Relaxed structures: Pnnm FeAs2(001) on Pnma Ca2GeO4(010)

2 cells of FeAs2(001) on 1 of Ca2GeO4(010), with [100] along [001]; the film is strained by −0.1% and −4.6% in the plane and +0.7% along its normal. The learned potential PET-MAD placed the film on the substrate, for up to three pairs of terminations. DFT then relaxed up to 6 Å on each side of the interface, with the rest of the substrate held and the rest of the film rigid, and the same atoms of each slab alone.

The interface (64 As, 24 Ca, 32 Fe, 12 Ge and 48 O atoms), relaxed in r2SCAN+rVV10:
180
Lattice="5.2371 0 0 0 11.3542 0 0 0 56" pbc="T T F"
O 3.812 9.83 6.613
Ca 4.988 0.56 6.659
O 4.711 2.891 7.07
O 4.401 6.026 7.819
O 1.135 10.409 7.913
Ge 5.043 4.382 8.029
Ca 5.108 8.162 8.035
Ge 2.886 10.291 8.02
O 1.52 4.49 8.191
O 3.558 0.561 8.293
Ca 2.704 2.634 8.429
O 3.619 9.378 9.361
O 4.139 3.944 9.545
Ca 2.712 5.812 9.516
Ca 5.197 11.231 9.818
O 1.077 7.643 9.986
O 1.396 1.783 10.071
O 3.982 1.031 11.42
Ge 2.241 1.061 11.442
Ca 5.233 3.231 11.419
O 1.18 5.205 11.357
Ge 0.38 6.785 11.38
O 3.871 6.766 11.392
Ca 2.645 8.812 11.454
O 1.508 10.787 11.452
O 1.487 1.864 12.812
O 1.132 7.541 12.812
Ca 0 0 13.105
Ca 2.619 5.677 13.105
O 4.105 3.813 13.397
O 3.75 9.49 13.397
O 3.729 0.528 14.797
Ca 2.577 2.505 14.797
O 1.386 4.622 14.797
Ge 4.877 4.583 14.797
O 4.126 6.205 14.797
Ca 0.042 8.182 14.797
O 1.232 10.299 14.797
Ge 2.979 10.26 14.797
O 4.105 3.813 16.197
O 3.75 9.49 16.197
Ca 0 0 16.489
Ca 2.619 5.677 16.489
O 1.487 1.864 16.782
O 1.132 7.541 16.782
Ge 2.258 1.094 18.182
O 4.005 1.055 18.182
Ca 5.195 3.172 18.182
O 1.111 5.149 18.182
O 3.851 6.732 18.182
Ge 0.36 6.771 18.182
Ca 2.66 8.849 18.182
O 1.508 10.826 18.182
O 1.487 1.864 19.582
O 1.132 7.541 19.582
Ca 0 0 19.874
Ca 2.619 5.677 19.874
O 4.105 3.813 20.166
O 3.75 9.49 20.166
Ge 4.886 4.598 21.527
O 4.157 6.225 21.521
Ca 0.045 8.22 21.523
O 3.754 0.52 21.591
Ca 2.564 2.462 21.608
O 1.39 4.613 21.553
O 1.236 10.316 21.596
Ge 2.98 10.275 21.565
O 4.086 3.861 22.92
O 3.755 9.467 22.943
Ca 2.645 5.684 23.176
Ca 5.168 11.322 23.445
O 1.196 7.559 23.472
O 1.408 1.821 23.566
Ca 5.189 3.147 24.781
Ge 0.406 6.759 24.82
O 3.906 6.767 24.815
Ca 2.645 8.909 24.839
O 3.901 1.229 24.929
O 1.181 5.167 24.899
Ge 2.183 1.106 25.026
O 1.576 10.812 25.019
O 1.143 7.564 26.233
O 1.302 2.016 26.29
Ca 2.775 5.893 26.531
As 4.283 9.178 27.629
As 4.201 3.491 27.667
Fe 0.265 1.48 27.795
Fe 0.196 7.146 27.911
As 0.99 10.694 27.865
As 0.787 4.96 28.154
As 3.728 0.681 29.13
As 1.784 2.208 29.269
Fe 2.671 4.291 29.331
As 3.674 6.382 29.293
As 1.754 7.937 29.293
Fe 2.706 9.988 29.254
Fe 0.08 1.461 30.704
As 4.34 3.512 30.718
As 4.36 9.222 30.687
As 1.027 10.753 30.708
As 0.991 5.074 30.801
Fe 0.07 7.151 30.751
As 3.649 0.693 32.138
As 1.744 2.224 32.161
Fe 2.687 4.297 32.172
As 3.635 6.371 32.189
As 1.745 7.922 32.175
Fe 2.694 9.986 32.154
Fe 0.071 1.463 33.608
As 4.367 3.536 33.605
As 1.026 5.071 33.608
Fe 0.071 7.14 33.608
As 4.367 9.213 33.605
As 1.026 10.748 33.608
As 3.64 0.694 35.047
Fe 2.696 4.301 35.048
As 3.64 6.372 35.047
Fe 2.696 9.978 35.048
As 1.743 2.229 35.051
As 1.743 7.907 35.051
Fe 0.071 1.463 36.491
As 4.367 3.536 36.488
As 1.026 5.071 36.492
Fe 0.071 7.14 36.491
As 4.367 9.213 36.488
As 1.026 10.748 36.492
As 3.64 0.694 37.93
As 1.743 2.229 37.934
Fe 2.696 4.301 37.931
As 3.64 6.372 37.93
As 1.743 7.907 37.934
Fe 2.696 9.978 37.931
Fe 0.071 1.463 39.374
As 4.367 3.536 39.371
As 1.026 5.071 39.375
Fe 0.071 7.14 39.374
As 4.367 9.213 39.371
As 1.026 10.748 39.375
As 3.64 0.694 40.813
As 1.743 2.229 40.817
Fe 2.696 4.301 40.814
As 3.64 6.372 40.813
As 1.743 7.907 40.817
Fe 2.696 9.978 40.814
Fe 0.071 1.463 42.257
As 4.367 3.536 42.254
As 1.026 5.071 42.258
Fe 0.071 7.14 42.257
As 4.367 9.213 42.254
As 1.026 10.748 42.258
As 3.64 0.694 43.696
As 1.743 2.229 43.7
Fe 2.696 4.301 43.697
As 3.64 6.372 43.696
As 1.743 7.907 43.7
Fe 2.696 9.978 43.697
Fe 0.073 1.462 45.125
As 4.362 3.532 45.135
As 1.03 5.072 45.137
Fe 0.073 7.14 45.125
As 4.362 9.209 45.135
As 1.03 10.749 45.137
Fe 2.696 4.3 46.54
Fe 2.696 9.977 46.54
As 3.647 0.686 46.577
As 1.743 2.236 46.579
As 3.647 6.364 46.577
As 1.743 7.913 46.579
Fe 0.077 1.461 48.021
As 4.369 3.526 48.044
As 1.027 5.074 48.041
Fe 0.077 7.138 48.021
As 4.369 9.203 48.044
As 1.027 10.752 48.041
Fe 2.696 4.298 49.299
Fe 2.696 9.975 49.299
As 3.64 0.64 49.448
As 1.758 2.273 49.448
As 3.64 6.317 49.448
As 1.758 7.95 49.448

The strained slab of Pnnm FeAs2(001) alone (64 As and 32 Fe atoms), relaxed in r2SCAN+rVV10:
96
Lattice="5.2371 0 0 0 11.3542 0 0 0 35.84" pbc="T T F"
As 4.33 3.508 7.122
As 0.997 5.157 7.123
As 4.33 9.186 7.122
As 0.997 10.834 7.123
Fe 0.045 1.494 7.213
Fe 0.045 7.171 7.213
As 3.624 0.72 8.524
As 1.703 2.268 8.524
Fe 2.664 4.332 8.548
As 3.624 6.397 8.524
As 1.703 7.945 8.524
Fe 2.664 10.01 8.548
Fe 0.045 1.494 10.011
As 4.334 3.561 9.993
As 0.993 5.104 9.994
Fe 0.045 7.171 10.01
As 4.334 9.238 9.993
As 0.993 10.781 9.994
As 3.611 0.723 11.436
As 1.715 2.266 11.437
Fe 2.664 4.333 11.434
As 3.611 6.401 11.436
As 1.715 7.943 11.437
Fe 2.664 10.01 11.434
Fe 0.042 1.494 12.878
As 4.338 3.567 12.875
As 0.997 5.102 12.879
Fe 0.042 7.171 12.878
As 4.338 9.244 12.875
As 0.997 10.779 12.879
As 3.61 0.725 14.318
As 1.714 2.26 14.322
Fe 2.667 4.332 14.319
As 3.61 6.402 14.318
As 1.714 7.938 14.322
Fe 2.667 10.009 14.319
Fe 0.042 1.494 15.762
As 4.338 3.567 15.758
As 0.997 5.102 15.762
Fe 0.042 7.171 15.762
As 4.338 9.244 15.758
As 0.997 10.779 15.762
As 3.61 0.725 17.201
As 1.714 2.26 17.205
Fe 2.667 4.332 17.202
As 3.61 6.402 17.201
As 1.714 7.938 17.205
Fe 2.667 10.009 17.202
Fe 0.042 1.494 18.645
As 4.338 3.567 18.642
As 0.997 5.102 18.645
Fe 0.042 7.171 18.645
As 4.338 9.244 18.642
As 0.997 10.779 18.645
As 3.61 0.725 20.084
As 1.714 2.26 20.088
Fe 2.667 4.332 20.085
As 3.61 6.402 20.084
As 1.714 7.938 20.088
Fe 2.667 10.009 20.085
Fe 0.042 1.494 21.528
As 4.338 3.567 21.525
As 0.997 5.102 21.529
Fe 0.042 7.171 21.528
As 4.338 9.244 21.525
As 0.997 10.779 21.529
As 3.61 0.725 22.967
As 1.714 2.26 22.971
Fe 2.667 4.332 22.968
As 3.61 6.402 22.967
As 1.714 7.938 22.971
Fe 2.667 10.009 22.968
Fe 0.044 1.493 24.395
As 4.333 3.563 24.406
As 1.001 5.103 24.408
Fe 0.044 7.17 24.395
As 4.333 9.24 24.406
As 1.001 10.78 24.408
As 3.618 0.717 25.848
As 1.714 2.266 25.85
Fe 2.667 4.331 25.811
As 3.618 6.394 25.848
As 1.714 7.944 25.85
Fe 2.667 10.008 25.811
Fe 0.048 1.492 27.292
As 4.34 3.556 27.314
As 0.998 5.105 27.312
Fe 0.048 7.169 27.292
As 4.34 9.233 27.314
As 0.998 10.782 27.312
Fe 2.667 4.329 28.569
Fe 2.667 10.006 28.569
As 3.611 0.671 28.719
As 1.729 2.304 28.719
As 3.611 6.348 28.719
As 1.729 7.981 28.719
